Relaxed structures from a DFT study of interstitial H in amorphous In-Zn oxide (In:Zn = 1:3)

They can include metastable forms and reference structures, such as a clean host or a free molecule. Learned potentials proposed many of the starting structures, and made any amorphous part.

A periodic cell (HIn18O81Zn54, charge +1), relaxed in r2SCAN:
154
Lattice="12.3941 0 0 0 12.3941 0 0 0 12.3941" pbc="T T T"
O 7.947 11.755 0.34
Zn 10.491 7.429 0.392
Zn 1.338 8.339 0.42
O 10.05 9.31 0.382
Zn 9.287 0.756 0.457
O 8.668 2.734 0.656
Zn 8.899 4.746 0.728
O 0.698 4.726 0.858
Zn 1.575 11.993 0.868
O 0.636 1.435 1.119
O 4.776 11.363 1.115
O 6.932 5.025 1.186
O 5.646 1.694 1.339
O 12.255 11.077 1.261
O 7.134 9.008 1.402
Zn 6.46 12.224 1.434
In 6.517 7.068 1.526
O 12.15 7.729 1.493
O 10.082 5.902 1.643
O 3.275 4.497 1.651
Zn 3.025 6.66 1.895
Zn 3.956 0.899 2.009
Zn 7.066 3.106 1.957
O 2.499 8.761 1.952
In 1.477 3.135 2.076
In 11.302 9.545 2.249
O 10.113 0.858 2.265
Zn 3.662 10.269 2.318
Zn 11.965 0.282 2.437
In 12.187 5.783 2.448
Zn 10.317 2.744 2.465
O 2.599 11.939 2.55
O 4.839 6.722 2.729
O 11.987 3.534 3.014
Zn 4.71 4.684 2.953
Zn 8.031 9.186 3.053
O 7.092 0.086 3.243
O 2.825 2.045 3.219
O 8.839 3.62 3.317
O 1.65 6.307 3.354
O 7.822 7.177 3.362
O 9.67 10.242 3.378
Zn 9.001 12.165 3.388
O 5.993 3.369 3.612
In 9.164 5.65 3.644
Zn 1.664 8.325 3.669
O 4.649 9.843 3.959
O 12.28 9.015 4.112
Zn 6.04 11.11 4.229
O 12.375 0.154 4.32
Zn 6.287 1.614 4.297
O 11.126 5.78 4.337
Zn 4.805 7.861 4.326
Zn 2.088 0.367 4.354
Zn 3.406 3.035 4.758
O 7.4 9.815 4.828
O 4.205 4.772 4.946
Zn 11.954 3.981 4.95
O 2.96 8.017 5.142
Zn 0.216 10.675 5.064
Zn 8.823 3.141 5.214
Zn 11.451 7.534 5.242
O 1.483 3.896 5.346
In 2.331 5.887 5.366
Zn 7.682 7.304 5.355
O 9.217 12.371 5.353
O 5.75 0.179 5.512
Zn 6.108 4.211 5.557
O 7.978 5.238 5.637
Zn 3.525 9.871 5.643
In 9.366 10.137 5.613
O 2.057 11.105 5.562
O 9.587 7.938 5.724
O 3.178 1.494 5.935
O 7.252 2.418 5.938
O 10.628 2.839 5.86
O 5.894 7.636 5.996
In 11.097 0.67 6.079
Zn 7.597 0.422 6.313
O 0.524 6.859 6.296
O 11.192 10.78 6.467
Zn 6.438 9.509 6.595
O 0.591 0.85 7.042
In 1.674 2.597 7.02
O 4.831 10.466 7.064
In 4.549 0.348 7.206
O 3.082 6.183 7.36
Zn 4.983 6.616 7.43
O 8.208 9.532 7.409
Zn 1.715 11.465 7.437
Zn 1.767 7.835 7.503
O 5.902 4.833 7.602
Zn 9.316 7.958 7.745
Zn 10.405 3.23 7.84
In 8.008 5.094 7.78
Zn 11.884 6.122 7.806
O 0.266 3.981 7.959
O 7.435 12.163 8.089
O 10.525 1.258 8.245
O 10.188 5.237 8.182
O 2.357 9.494 8.166
Zn 11.262 10.064 8.336
O 11.061 8.134 8.494
Zn 7.376 1.615 8.649
O 5.421 1.686 8.607
Zn 4.268 9.527 8.648
O 2.936 3.113 8.653
O 8.464 3.245 8.667
O 3.067 12.301 8.673
Zn 12.247 0.569 8.856
In 2.136 5.128 8.942
O 8.124 6.918 8.942
O 0.376 11.138 8.921
O 5.181 7.824 9.01
Zn 8.271 10.636 8.966
In 4.959 3.676 9.12
O 0.969 6.843 9.052
Zn 12.299 3.298 9.706
Zn 9.883 0.266 9.836
O 10.066 10.724 9.756
H 5.306 0.674 9.932
Zn 9.653 6.09 9.953
Zn 6.9 8.071 9.997
Zn 12.141 7.84 10.141
In 1.837 10.322 10.138
In 2.717 1.303 10.21
O 0.665 1.583 10.239
O 3.921 5.307 10.251
O 8.217 1.083 10.453
O 7.304 9.91 10.58
O 1.14 4.488 10.671
O 3.788 9.544 10.661
In 8.709 3.068 10.836
O 6.275 3.459 10.805
O 5.305 0.312 10.871
In 4.153 7.395 10.867
Zn 7.114 11.931 10.971
O 10.913 3.241 11.123
O 8.546 5.12 11.225
O 11.063 6.552 11.173
O 0.423 9.263 11.31
O 2.392 11.888 11.505
O 10.736 0.195 11.646
O 3.427 2.595 11.645
Zn 6.558 5.195 11.567
Zn 11.918 4.904 11.743
O 6.086 7.071 11.696
Zn 11.156 10.632 11.699
Zn 4.261 11.127 11.714
Zn 11.982 1.643 11.912
Zn 5.304 2.187 11.928
In 2.724 4.625 12.011
O 2.706 6.872 12.294
Zn 8.184 9.794 12.392

A periodic cell (HIn18O81Zn54, charge +1), relaxed in HSE06:
154
Lattice="12.3941 0 0 0 12.3941 0 0 0 12.3941" pbc="T T T"
Zn 8.185 9.809 0.007
Zn 10.498 7.461 0.392
Zn 1.34 8.354 0.425
O 10.079 9.349 0.373
O 7.924 11.756 0.354
Zn 9.28 0.728 0.453
O 8.715 2.763 0.688
Zn 8.874 4.788 0.725
O 0.683 4.768 0.869
Zn 1.629 12.013 0.894
O 4.941 11.04 1.013
O 0.658 1.449 1.118
O 6.913 5.017 1.175
O 5.625 1.671 1.315
O 12.331 11.098 1.331
O 7.252 8.905 1.397
Zn 6.394 12.167 1.447
In 6.501 7.046 1.524
O 12.145 7.752 1.501
O 3.261 4.469 1.633
O 10.066 5.932 1.643
Zn 3.011 6.671 1.891
Zn 7.061 3.121 1.974
O 2.494 8.779 1.957
Zn 3.953 1.126 2.083
In 1.416 3.174 2.066
In 11.316 9.58 2.236
O 10.096 0.852 2.266
Zn 3.728 10.258 2.289
Zn 11.953 0.312 2.435
Zn 10.247 2.76 2.398
In 12.17 5.815 2.444
O 2.78 12.027 2.505
O 4.829 6.721 2.718
O 11.931 3.547 2.982
Zn 4.679 4.693 2.965
Zn 8.063 9.127 3.08
O 7.069 0.082 3.238
O 2.73 2.119 3.258
O 8.809 3.644 3.327
O 1.64 6.301 3.353
O 7.791 7.127 3.393
O 9.681 10.229 3.379
Zn 8.984 12.15 3.388
O 5.94 3.332 3.606
In 9.171 5.654 3.637
Zn 1.661 8.328 3.664
O 4.652 9.839 3.977
O 12.279 9.028 4.101
O 12.384 0.171 4.317
Zn 2.09 0.372 4.337
Zn 6.322 1.598 4.324
O 11.118 5.795 4.32
Zn 4.795 7.858 4.33
Zn 6.043 11.108 4.261
Zn 3.357 3.074 4.798
O 7.409 9.813 4.823
Zn 11.94 3.972 4.916
O 4.195 4.791 4.95
Zn 0.209 10.692 5.048
O 2.95 8.011 5.143
Zn 8.827 3.166 5.224
Zn 11.448 7.551 5.226
O 1.459 3.919 5.385
In 2.311 5.902 5.37
Zn 7.678 7.266 5.374
O 9.22 12.368 5.354
O 2.058 11.115 5.542
O 5.776 0.171 5.557
Zn 6.106 4.2 5.561
Zn 3.521 9.876 5.64
In 9.361 10.137 5.609
O 7.978 5.22 5.673
O 9.581 7.942 5.722
O 3.177 1.514 5.948
O 7.258 2.421 5.936
O 10.63 2.832 5.852
O 5.89 7.622 6.001
In 11.094 0.672 6.074
O 0.509 6.859 6.29
Zn 7.62 0.432 6.36
O 11.184 10.787 6.45
Zn 6.435 9.489 6.583
O 0.586 0.851 7.027
In 1.653 2.596 7.032
O 4.835 10.464 7.07
In 4.534 0.367 7.199
O 3.067 6.178 7.36
Zn 4.976 6.598 7.436
O 8.209 9.535 7.398
Zn 1.717 11.465 7.426
Zn 1.756 7.824 7.503
O 5.898 4.816 7.622
Zn 9.315 7.952 7.739
Zn 10.447 3.247 7.832
In 7.999 5.076 7.805
Zn 11.877 6.123 7.803
O 0.23 3.942 7.983
O 2.335 9.497 8.146
O 10.177 5.254 8.175
O 7.551 12.212 8.151
O 10.548 1.269 8.252
Zn 11.267 10.076 8.315
O 11.056 8.151 8.492
O 5.414 1.683 8.6
O 2.921 3.134 8.637
Zn 4.244 9.501 8.628
Zn 7.365 1.648 8.717
O 8.49 3.254 8.697
O 3.066 12.321 8.656
Zn 12.259 0.568 8.844
In 2.134 5.13 8.945
O 8.115 6.912 8.934
O 0.384 11.138 8.918
O 0.955 6.824 9.044
O 5.171 7.811 9.013
Zn 8.28 10.603 8.97
In 4.934 3.667 9.119
Zn 12.353 3.276 9.748
O 10.081 10.739 9.742
Zn 9.851 0.281 9.814
H 5.301 0.652 9.919
Zn 9.647 6.094 9.946
Zn 6.885 8.061 10.003
Zn 12.134 7.834 10.131
In 1.826 10.315 10.129
In 2.726 1.268 10.222
O 0.688 1.553 10.246
O 3.906 5.309 10.248
O 8.227 1.116 10.522
O 3.741 9.5 10.626
O 7.319 9.902 10.576
O 1.157 4.505 10.685
O 6.25 3.459 10.781
O 5.303 0.292 10.85
In 8.778 3.078 10.855
In 4.148 7.386 10.867
Zn 7.115 11.931 10.984
O 10.943 3.244 11.144
O 8.543 5.111 11.217
O 11.047 6.564 11.175
O 0.425 9.261 11.295
O 2.413 11.866 11.499
O 10.736 0.185 11.638
O 3.433 2.596 11.607
Zn 6.554 5.181 11.552
Zn 11.124 10.618 11.613
Zn 11.924 4.926 11.74
O 6.065 7.054 11.695
Zn 4.267 11.072 11.684
Zn 11.995 1.606 11.91
Zn 5.307 2.165 11.891
In 2.74 4.625 12.006
O 2.713 6.869 12.296

A periodic cell (In18O81Zn54), relaxed in r2SCAN:
153
Lattice="12.3941 0 0 0 12.3941 0 0 0 12.3941" pbc="T T T"
O 7.871 11.79 0.22
Zn 9.271 0.716 0.407
Zn 10.476 7.446 0.375
Zn 1.336 8.327 0.428
O 10.006 9.32 0.369
O 8.762 2.754 0.642
Zn 8.898 4.774 0.696
O 0.696 4.728 0.839
Zn 1.553 11.963 0.916
O 0.628 1.416 1.132
O 6.944 5.027 1.162
O 4.742 11.425 1.246
O 5.686 1.744 1.337
O 12.217 11.077 1.266
O 7.124 9.022 1.375
Zn 6.471 12.276 1.404
In 6.52 7.073 1.507
O 12.134 7.731 1.485
O 10.075 5.917 1.63
O 3.269 4.54 1.651
Zn 7.067 3.126 1.946
Zn 3.023 6.657 1.896
Zn 3.96 0.88 2.007
In 1.476 3.131 2.044
O 2.489 8.759 1.964
O 10.093 0.84 2.224
In 11.278 9.542 2.243
Zn 10.283 2.755 2.322
In 12.177 5.776 2.428
Zn 3.617 10.279 2.384
Zn 11.946 0.291 2.457
O 2.535 11.926 2.613
O 4.848 6.728 2.723
O 11.961 3.518 2.965
Zn 4.7 4.68 2.955
Zn 8.021 9.203 3.027
O 7.107 0.085 3.224
O 2.854 2.066 3.166
O 8.84 3.613 3.281
O 7.832 7.187 3.336
O 1.633 6.307 3.351
O 9.661 10.25 3.376
Zn 9.013 12.187 3.403
O 5.997 3.393 3.622
In 9.155 5.64 3.631
Zn 1.648 8.319 3.679
O 4.649 9.845 3.986
O 12.262 9.01 4.105
Zn 6.045 11.12 4.212
O 12.358 0.149 4.338
Zn 6.309 1.619 4.27
O 11.123 5.768 4.321
Zn 4.802 7.863 4.317
Zn 2.08 0.354 4.395
Zn 3.4 3.02 4.742
O 7.401 9.815 4.812
Zn 11.955 3.945 4.902
O 4.188 4.762 4.942
O 2.956 8.013 5.139
Zn 0.203 10.666 5.065
Zn 8.876 3.114 5.17
Zn 11.441 7.521 5.227
O 1.474 3.882 5.34
Zn 7.687 7.31 5.332
In 2.328 5.874 5.357
O 9.217 12.375 5.37
O 5.763 0.185 5.492
Zn 6.125 4.198 5.56
O 8.003 5.254 5.605
In 9.358 10.146 5.609
O 2.037 11.061 5.585
O 9.588 7.947 5.72
Zn 3.531 9.865 5.667
O 3.147 1.458 5.885
O 7.297 2.424 5.879
O 10.654 2.823 5.856
O 5.902 7.65 5.976
In 11.104 0.658 6.118
Zn 7.594 0.461 6.336
O 0.529 6.869 6.282
O 11.187 10.771 6.476
Zn 6.441 9.519 6.58
In 1.686 2.579 7.026
O 0.61 0.824 7.058
O 4.843 10.47 7.07
In 4.575 0.366 7.204
O 3.094 6.211 7.341
Zn 4.998 6.648 7.421
O 8.207 9.553 7.405
Zn 1.791 7.85 7.478
Zn 1.72 11.445 7.459
O 5.94 4.89 7.565
In 8.046 5.085 7.749
Zn 9.309 7.973 7.738
Zn 10.504 3.25 7.848
Zn 11.883 6.158 7.794
O 0.22 3.915 7.958
O 7.428 12.19 8.11
O 10.202 5.276 8.159
O 2.377 9.486 8.202
O 10.582 1.247 8.272
O 5.477 1.887 8.29
Zn 11.256 10.074 8.348
O 11.054 8.14 8.495
O 2.942 3.181 8.608
O 8.531 3.246 8.642
O 3.091 12.293 8.635
Zn 7.33 1.657 8.68
Zn 4.292 9.584 8.691
Zn 12.313 0.578 8.904
In 2.158 5.157 8.925
O 8.123 6.923 8.926
O 0.969 6.856 9.023
O 5.176 7.847 9.002
Zn 8.228 10.644 8.983
O 0.381 11.12 8.954
In 4.964 3.717 9.071
Zn 0.065 3.226 9.736
Zn 9.853 0.251 9.807
O 10.04 10.706 9.757
Zn 9.655 6.108 9.93
Zn 6.901 8.075 9.975
Zn 12.142 7.83 10.134
O 3.936 5.336 10.237
In 1.838 10.289 10.174
In 2.936 1.16 10.297
O 0.83 1.53 10.275
O 8.208 1.107 10.446
O 7.235 9.922 10.547
O 1.16 4.548 10.658
O 3.807 9.549 10.706
In 8.799 3.067 10.804
O 6.265 3.453 10.759
O 5.1 0.331 10.947
In 4.167 7.411 10.869
Zn 6.894 12.057 10.875
O 10.986 3.209 11.092
O 8.559 5.108 11.191
O 11.057 6.55 11.168
O 0.404 9.238 11.322
Zn 6.559 5.169 11.536
O 10.746 0.188 11.61
O 2.367 11.81 11.57
O 3.418 2.614 11.692
Zn 11.919 4.895 11.715
O 6.102 7.054 11.684
Zn 11.129 10.62 11.68
Zn 4.288 11.139 11.802
Zn 12.043 1.585 11.883
Zn 5.321 2.123 11.874
In 2.75 4.628 11.997
O 2.712 6.883 12.291
Zn 8.13 9.842 12.335

A periodic cell (HIn18O81Zn54, charge -1), relaxed in r2SCAN:
154
Lattice="12.3941 0 0 0 12.3941 0 0 0 12.3941" pbc="T T T"
Zn 8.075 9.868 0.004
Zn 9.332 0.546 0.285
O 10.786 3.189 0.311
Zn 10.406 7.349 0.379
O 9.997 9.246 0.375
Zn 1.295 8.307 0.467
Zn 9.18 4.362 0.626
H 8.133 2.963 0.788
O 0.773 4.77 0.926
O 8.173 11.588 0.921
Zn 1.541 11.955 0.96
O 4.756 11.381 1.218
O 0.678 1.393 1.26
O 12.199 11.088 1.329
O 5.647 1.68 1.393
O 6.468 4.991 1.424
O 6.973 9.056 1.402
Zn 6.478 12.249 1.368
O 12.091 7.679 1.506
O 10.013 5.808 1.613
In 6.461 7.103 1.559
O 3.285 4.558 1.727
Zn 2.995 6.667 1.976
O 2.434 8.786 2.015
Zn 3.974 0.823 2.075
In 1.56 3.137 2.099
Zn 6.999 3.109 2.057
O 10.066 0.929 2.168
In 11.259 9.505 2.205
Zn 10.585 2.797 2.272
Zn 3.649 10.25 2.392
Zn 11.887 0.281 2.504
In 12.168 5.756 2.49
O 2.564 11.89 2.641
O 4.79 6.867 2.803
Zn 4.854 4.753 2.851
Zn 8.004 9.267 2.948
O 12.137 3.573 3.136
Zn 8.897 12.138 3.144
O 8.951 3.52 3.244
O 6.988 0.086 3.32
O 2.874 2.011 3.261
O 7.905 7.235 3.256
O 9.655 10.255 3.347
O 1.61 6.357 3.421
In 9.11 5.584 3.582
O 5.92 3.241 3.713
Zn 1.606 8.348 3.736
O 12.206 9.042 4.135
O 4.603 9.925 4.093
Zn 6.056 11.106 4.3
O 12.353 0.179 4.383
Zn 2.069 0.398 4.371
O 11.062 5.779 4.353
Zn 4.741 7.931 4.4
Zn 6.443 1.538 4.503
Zn 3.531 3.074 4.712
O 7.423 9.741 4.828
O 4.236 4.861 4.887
Zn 12.013 3.992 5.041
Zn 9.02 2.936 5.068
Zn 0.238 10.692 5.069
Zn 7.659 7.458 5.213
O 2.907 8.083 5.228
Zn 11.405 7.507 5.264
O 1.568 3.891 5.379
Zn 6.127 4.341 5.447
In 2.351 5.893 5.386
O 9.188 12.343 5.381
O 7.868 5.42 5.463
In 9.476 10.121 5.505
O 2.04 11.175 5.655
O 6.02 0.087 5.826
O 9.567 8.003 5.811
Zn 3.479 9.912 5.779
O 3.278 1.533 5.944
O 7.363 2.612 5.889
O 10.705 2.826 5.953
O 5.88 7.672 6.033
In 11.101 0.659 6.177
O 0.534 6.897 6.276
O 11.229 10.797 6.497
Zn 6.422 9.474 6.633
Zn 7.756 12.06 6.654
In 1.765 2.613 7.064
O 0.588 0.926 7.181
O 4.846 10.465 7.182
In 4.497 0.354 7.257
O 3.079 6.195 7.382
O 8.189 9.842 7.413
Zn 4.968 6.637 7.463
Zn 1.765 7.866 7.51
Zn 1.643 11.542 7.527
O 5.912 4.88 7.566
In 8.033 5.269 7.566
Zn 7.327 1.974 7.679
Zn 11.921 6.127 7.777
Zn 9.304 8.072 7.818
O 10.161 5.365 7.867
Zn 10.384 3.281 7.967
O 0.43 4.084 7.957
O 2.352 9.519 8.222
O 10.467 1.201 8.263
O 5.574 1.775 8.446
Zn 11.251 10.126 8.385
O 7.715 0.012 8.542
O 8.321 3.385 8.469
O 11.065 8.211 8.518
O 2.997 3.104 8.743
O 3.033 12.361 8.694
Zn 4.268 9.517 8.756
O 8.191 6.896 8.938
Zn 12.18 0.633 9.036
In 2.129 5.152 8.989
O 0.958 6.881 9.05
O 0.35 11.191 9.023
In 4.986 3.734 9.106
O 5.179 7.795 9.062
Zn 8.17 10.454 9.268
Zn 0.013 3.309 9.705
Zn 9.638 0.261 9.785
O 10.017 10.706 9.809
Zn 9.767 5.732 9.891
Zn 6.521 0.635 9.977
O 10.541 3.697 10.009
Zn 6.935 7.825 10.108
Zn 12.064 7.755 10.178
In 1.799 10.284 10.211
O 3.89 5.322 10.292
In 2.798 1.24 10.377
O 0.683 1.645 10.39
In 8.535 3.116 10.545
O 1.068 4.573 10.729
O 3.78 9.548 10.734
O 7.252 9.623 10.674
O 6.188 3.409 10.828
In 4.154 7.4 10.925
O 4.934 0.467 10.961
O 8.246 1.145 10.969
O 11.025 6.438 11.196
O 8.437 5.052 11.332
O 0.373 9.205 11.34
O 10.839 0.167 11.516
Zn 11.081 10.569 11.625
O 2.329 11.821 11.592
Zn 6.489 5.054 11.817
O 6.047 6.958 11.763
Zn 4.3 11.177 11.769
O 3.258 2.641 11.867
Zn 11.825 4.728 11.873
Zn 5.146 2.192 12.029
Zn 11.967 1.641 12.073
In 2.66 4.686 12.075
O 2.704 6.912 12.355

A periodic cell (HIn18O81Zn54, charge -1), relaxed in HSE06:
154
Lattice="12.3941 0 0 0 12.3941 0 0 0 12.3941" pbc="T T T"
Zn 8.08 9.868 0.015
Zn 9.318 0.571 0.287
O 10.797 3.208 0.311
Zn 10.426 7.36 0.381
O 10.016 9.259 0.382
Zn 1.303 8.3 0.467
Zn 9.19 4.382 0.617
H 8.146 2.957 0.788
O 0.783 4.786 0.938
O 8.169 11.601 0.929
Zn 1.542 11.962 0.964
O 4.76 11.352 1.2
O 0.683 1.404 1.26
O 5.631 1.676 1.383
O 6.468 4.994 1.416
O 7.009 9.017 1.403
O 12.215 11.092 1.362
Zn 6.459 12.24 1.376
O 12.096 7.686 1.52
O 10.023 5.82 1.616
In 6.453 7.09 1.558
O 3.286 4.543 1.709
Zn 2.997 6.659 1.973
O 2.438 8.786 2.016
Zn 3.973 0.845 2.086
In 1.552 3.146 2.094
Zn 6.981 3.112 2.051
O 10.068 0.938 2.173
In 11.272 9.512 2.204
Zn 10.583 2.808 2.268
Zn 3.657 10.252 2.396
Zn 11.885 0.293 2.508
In 12.174 5.764 2.495
O 2.59 11.91 2.637
O 4.794 6.863 2.796
Zn 4.844 4.748 2.853
Zn 8.019 9.224 2.963
O 12.144 3.584 3.13
Zn 8.882 12.105 3.084
O 8.965 3.542 3.248
O 6.982 0.079 3.324
O 2.851 2.03 3.262
O 7.894 7.203 3.267
O 9.662 10.238 3.342
O 1.614 6.345 3.425
In 9.124 5.589 3.576
O 5.918 3.233 3.715
Zn 1.607 8.336 3.73
O 12.212 9.047 4.13
O 4.607 9.924 4.099
O 11.062 5.791 4.34
Zn 6.066 11.102 4.327
O 12.351 0.187 4.389
Zn 2.059 0.4 4.37
Zn 4.737 7.929 4.398
Zn 6.462 1.528 4.515
Zn 3.502 3.081 4.722
O 7.428 9.731 4.826
O 4.232 4.86 4.886
Zn 12.018 3.981 5.031
Zn 9.019 2.957 5.07
Zn 0.232 10.701 5.069
Zn 7.665 7.443 5.221
O 2.907 8.075 5.226
Zn 11.409 7.516 5.259
O 1.568 3.899 5.407
Zn 6.133 4.335 5.442
In 2.353 5.895 5.392
O 9.192 12.328 5.406
O 7.883 5.412 5.48
In 9.475 10.128 5.496
O 2.036 11.172 5.658
O 9.568 8.019 5.812
Zn 3.475 9.912 5.772
O 6.029 0.083 5.852
O 7.366 2.614 5.888
O 10.706 2.82 5.948
O 3.278 1.536 5.953
O 5.883 7.661 6.032
In 11.095 0.656 6.179
O 0.529 6.882 6.27
O 11.224 10.801 6.488
Zn 6.411 9.457 6.633
Zn 7.762 12.011 6.681
In 1.766 2.609 7.073
O 0.584 0.935 7.171
O 4.837 10.46 7.184
In 4.5 0.367 7.255
O 3.07 6.192 7.385
O 8.175 9.875 7.401
Zn 4.963 6.629 7.468
Zn 1.748 7.848 7.523
Zn 1.651 11.551 7.53
O 5.912 4.877 7.582
In 8.026 5.264 7.573
Zn 7.322 1.973 7.675
Zn 11.95 6.048 7.757
Zn 9.327 8.053 7.812
O 10.154 5.373 7.871
Zn 10.377 3.275 7.966
O 0.431 4.07 7.968
O 2.334 9.507 8.237
O 10.48 1.203 8.263
O 5.567 1.782 8.441
Zn 11.25 10.155 8.382
O 8.316 3.388 8.465
O 11.064 8.251 8.529
O 7.719 0.037 8.557
O 3 3.132 8.719
O 3.037 12.392 8.681
Zn 4.247 9.505 8.752
O 8.181 6.898 8.915
Zn 12.193 0.636 9.028
In 2.135 5.147 8.994
O 0.938 6.846 9.041
O 0.364 11.197 9.027
In 4.978 3.733 9.103
O 5.167 7.791 9.07
Zn 8.182 10.458 9.266
Zn 0.015 3.319 9.724
Zn 9.629 0.285 9.788
O 10.018 10.737 9.805
Zn 9.775 5.723 9.887
Zn 6.516 0.659 9.978
O 10.534 3.689 10.001
Zn 6.928 7.825 10.103
Zn 12.058 7.752 10.159
In 1.79 10.273 10.214
O 3.881 5.326 10.293
In 2.79 1.222 10.385
O 0.687 1.648 10.387
In 8.531 3.127 10.53
O 1.074 4.578 10.738
O 3.761 9.533 10.735
O 7.281 9.613 10.672
O 6.175 3.413 10.814
In 4.156 7.395 10.929
O 4.925 0.461 10.953
O 8.242 1.176 10.975
O 11.02 6.441 11.195
O 8.435 5.043 11.321
O 0.381 9.195 11.334
O 10.829 0.174 11.529
Zn 11.063 10.575 11.61
O 2.32 11.812 11.583
O 3.254 2.647 11.831
Zn 6.49 5.052 11.813
O 6.037 6.955 11.763
Zn 4.291 11.169 11.76
Zn 11.839 4.751 11.888
Zn 5.133 2.188 12.015
Zn 11.966 1.641 12.074
In 2.664 4.685 12.071
O 2.714 6.905 12.353

A periodic cell (HIn18O81Zn54, charge +1), relaxed in r2SCAN:
154
Lattice="12.3941 0 0 0 12.3941 0 0 0 12.3941" pbc="T T T"
O 7.869 11.782 0.245
Zn 9.267 0.707 0.447
Zn 10.466 7.434 0.409
O 10.004 9.31 0.399
Zn 1.323 8.31 0.458
O 8.738 2.736 0.66
Zn 8.888 4.756 0.71
O 0.682 4.71 0.861
Zn 1.56 11.954 0.925
O 0.628 1.399 1.155
O 6.93 5.006 1.166
O 4.737 11.418 1.213
O 12.225 11.058 1.287
O 5.673 1.732 1.351
O 7.127 9.005 1.381
Zn 6.46 12.263 1.422
In 6.518 7.059 1.509
O 12.124 7.713 1.517
O 10.074 5.884 1.645
O 3.247 4.528 1.67
Zn 3.016 6.651 1.918
Zn 3.949 0.875 2.011
Zn 7.07 3.104 1.952
O 2.483 8.746 1.985
In 1.474 3.115 2.061
O 10.099 0.831 2.251
In 11.286 9.527 2.275
Zn 10.291 2.737 2.394
Zn 3.625 10.265 2.363
Zn 11.951 0.274 2.476
In 12.175 5.756 2.457
O 2.547 11.914 2.617
O 4.848 6.71 2.723
Zn 4.695 4.662 2.934
O 11.97 3.505 3.006
Zn 8.033 9.183 3.025
O 7.105 0.086 3.237
O 2.848 2.05 3.192
O 8.829 3.582 3.328
O 7.838 7.166 3.342
O 1.627 6.295 3.376
O 9.662 10.241 3.393
Zn 9.009 12.171 3.413
O 6 3.393 3.628
In 9.158 5.616 3.639
Zn 1.643 8.306 3.698
O 4.648 9.825 3.975
O 12.264 9.006 4.137
Zn 6.049 11.09 4.186
Zn 6.285 1.616 4.274
O 11.117 5.753 4.348
Zn 4.799 7.843 4.315
O 12.361 0.143 4.357
Zn 2.082 0.352 4.395
Zn 3.39 3.026 4.753
O 7.405 9.796 4.813
Zn 11.96 3.93 4.944
O 4.186 4.772 4.938
Zn 0.213 10.663 5.093
Zn 8.828 3.116 5.229
Zn 11.437 7.51 5.242
O 2.959 7.992 5.155
Zn 7.697 7.323 5.331
O 1.486 3.862 5.378
In 2.312 5.865 5.38
O 9.213 12.366 5.386
O 5.759 0.154 5.481
Zn 6.113 4.341 5.478
O 7.988 5.237 5.621
Zn 3.515 9.842 5.645
In 9.37 10.13 5.613
O 2.05 11.073 5.608
O 9.583 7.938 5.753
O 3.176 1.454 5.903
O 7.231 2.406 5.934
O 10.626 2.819 5.884
O 5.903 7.624 5.975
In 11.105 0.655 6.128
Zn 7.583 0.377 6.319
O 0.523 6.87 6.308
O 11.187 10.772 6.493
Zn 6.434 9.493 6.571
O 0.606 0.816 7.079
H 6.055 2.369 7.146
In 1.723 2.546 7.061
O 4.824 10.425 7.065
In 4.551 0.255 7.165
O 3.082 6.175 7.368
Zn 4.978 6.657 7.429
O 8.192 9.579 7.408
Zn 1.788 7.839 7.51
Zn 1.713 11.429 7.488
O 5.939 4.901 7.576
In 8.046 5.097 7.772
Zn 11.847 6.216 7.822
Zn 9.288 8.006 7.772
Zn 10.5 3.244 7.865
O 5.599 2.038 7.969
O 0.282 3.897 7.987
O 7.269 12.18 8.114
O 10.209 5.249 8.191
O 2.364 9.488 8.222
O 10.556 1.244 8.295
Zn 11.243 10.073 8.368
O 11.041 8.133 8.521
O 3.108 12.339 8.629
Zn 7.455 1.597 8.711
O 2.996 3.116 8.68
O 8.512 3.243 8.663
Zn 4.279 9.557 8.702
Zn 12.294 0.567 8.911
In 2.11 5.126 8.935
O 8.122 6.925 8.947
O 5.168 7.832 9.019
Zn 8.183 10.663 8.991
O 0.375 11.114 8.979
In 4.952 3.797 9.099
O 0.96 6.857 9.054
O 9.998 10.699 9.745
Zn 0.021 3.219 9.754
Zn 9.889 0.227 9.86
Zn 9.641 6.104 9.958
Zn 6.886 8.07 10.004
Zn 12.128 7.821 10.169
In 1.821 10.265 10.202
In 2.884 1.186 10.319
O 0.792 1.523 10.289
O 3.896 5.342 10.256
O 8.219 1.082 10.47
O 7.214 9.925 10.566
O 6.22 3.425 10.738
O 1.136 4.527 10.677
O 3.799 9.548 10.712
In 8.814 3.048 10.833
O 5.101 0.372 10.882
In 4.15 7.408 10.892
Zn 6.881 12.04 10.922
O 10.973 3.193 11.124
O 8.538 5.082 11.2
O 11.04 6.54 11.196
O 0.388 9.231 11.356
Zn 6.547 5.142 11.549
O 2.36 11.814 11.566
O 10.746 0.163 11.653
Zn 11.905 4.89 11.743
O 6.09 7.032 11.69
O 3.377 2.599 11.756
Zn 11.158 10.611 11.758
Zn 4.288 11.167 11.764
Zn 12.037 1.574 11.915
Zn 5.281 2.12 11.9
In 2.719 4.627 12.021
O 2.697 6.876 12.313
Zn 8.135 9.833 12.345
